Relaxed crystal structures

Ca4MgSe5 (I4/m), relaxed in r2SCAN+rVV10:
{"group": "I4/m", "cell": {"a": 9.195, "c": 5.85}, "sites": [["Mg", "2a", 0, 0, 0], ["Ca", "8h", 0.201, 0.4027, 0], ["Se", "2b", 0, 0, 0.5], ["Se", "8h", 0.2891, 0.0952, 0]]}

Ca4MgTeSe4 (I4/m), relaxed in r2SCAN+rVV10:
{"group": "I4/m", "cell": {"a": 9.381, "c": 5.894}, "sites": [["Mg", "2a", 0, 0, 0], ["Ca", "8h", 0.1905, 0.3964, 0], ["Te", "2b", 0, 0, 0.5], ["Se", "8h", 0.2916, 0.0987, 0]]}

CaMg4Se5 (I4/m), relaxed in r2SCAN+rVV10:
{"group": "I4/m", "cell": {"a": 8.75, "c": 5.599}, "sites": [["Ca", "2a", 0, 0, 0], ["Mg", "8h", 0.1992, 0.3971, 0], ["Se", "2b", 0, 0, 0.5], ["Se", "8h", 0.3116, 0.1068, 0]]}

Ca3MgTeSe3 (P4/mmm), relaxed in r2SCAN+rVV10:
{"group": "P4/mmm", "cell": {"a": 4.171, "c": 11.927}, "sites": [["Mg", "1a", 0, 0, 0], ["Te", "1c", 0.5, 0.5, 0], ["Se", "2g", 0, 0, 0.2472], ["Ca", "2h", 0.5, 0.5, 0.2564], ["Ca", "1b", 0, 0, 0.5], ["Se", "1d", 0.5, 0.5, 0.5]]}

LiYMgSe3 (C2/m), relaxed in r2SCAN+rVV10:
{"group": "C2/m", "cell": {"a": 6.895, "b": 11.913, "c": 6.819, "beta": 109.9}, "sites": [["Y", "4g", 0, 0.1674, 0], ["Mg", "2b", 0, 0.5, 0], ["Mg", "2c", 0, 0, 0.5], ["Li", "4h", 0, 0.6653, 0.5], ["Se", "4i", 0.2515, 0, 0.2577], ["Se", "8j", 0.2475, 0.3397, 0.2528]]}

Ca3Mg2Se5 (I-4), relaxed in r2SCAN+rVV10:
{"group": "I-4", "cell": {"a": 12.804, "c": 11.513}, "sites": [["Mg", "8g", 0.0514, 0.1478, 0.8769], ["Mg", "8g", 0.2492, 0.2489, 0.1243], ["Ca", "8g", 0.0559, 0.1482, 0.3732], ["Ca", "8g", 0.3458, 0.049, 0.8755], ["Ca", "8g", 0.3515, 0.0491, 0.3748], ["Se", "8g", 0.0571, 0.142, 0.1176], ["Se", "8g", 0.0592, 0.1522, 0.632], ["Se", "8g", 0.3402, 0.0536, 0.125], ["Se", "8g", 0.3462, 0.0553, 0.6251], ["Se", "8g", 0.2581, 0.2534, 0.3755]]}

CaMg4Se4S (I4/m), relaxed in r2SCAN+rVV10:
{"group": "I4/m", "cell": {"a": 8.698, "c": 5.513}, "sites": [["Ca", "2a", 0, 0, 0], ["Mg", "8h", 0.2082, 0.4005, 0], ["S", "2b", 0, 0, 0.5], ["Se", "8h", 0.3109, 0.1069, 0]]}

CaMg4Se5 (I4/m), relaxed in r2SCAN:
{"group": "I4/m", "cell": {"a": 8.779, "c": 5.622}, "sites": [["Ca", "2a", 0, 0, 0], ["Mg", "8h", 0.1992, 0.397, 0], ["Se", "2b", 0, 0, 0.5], ["Se", "8h", 0.3117, 0.107, 0]]}
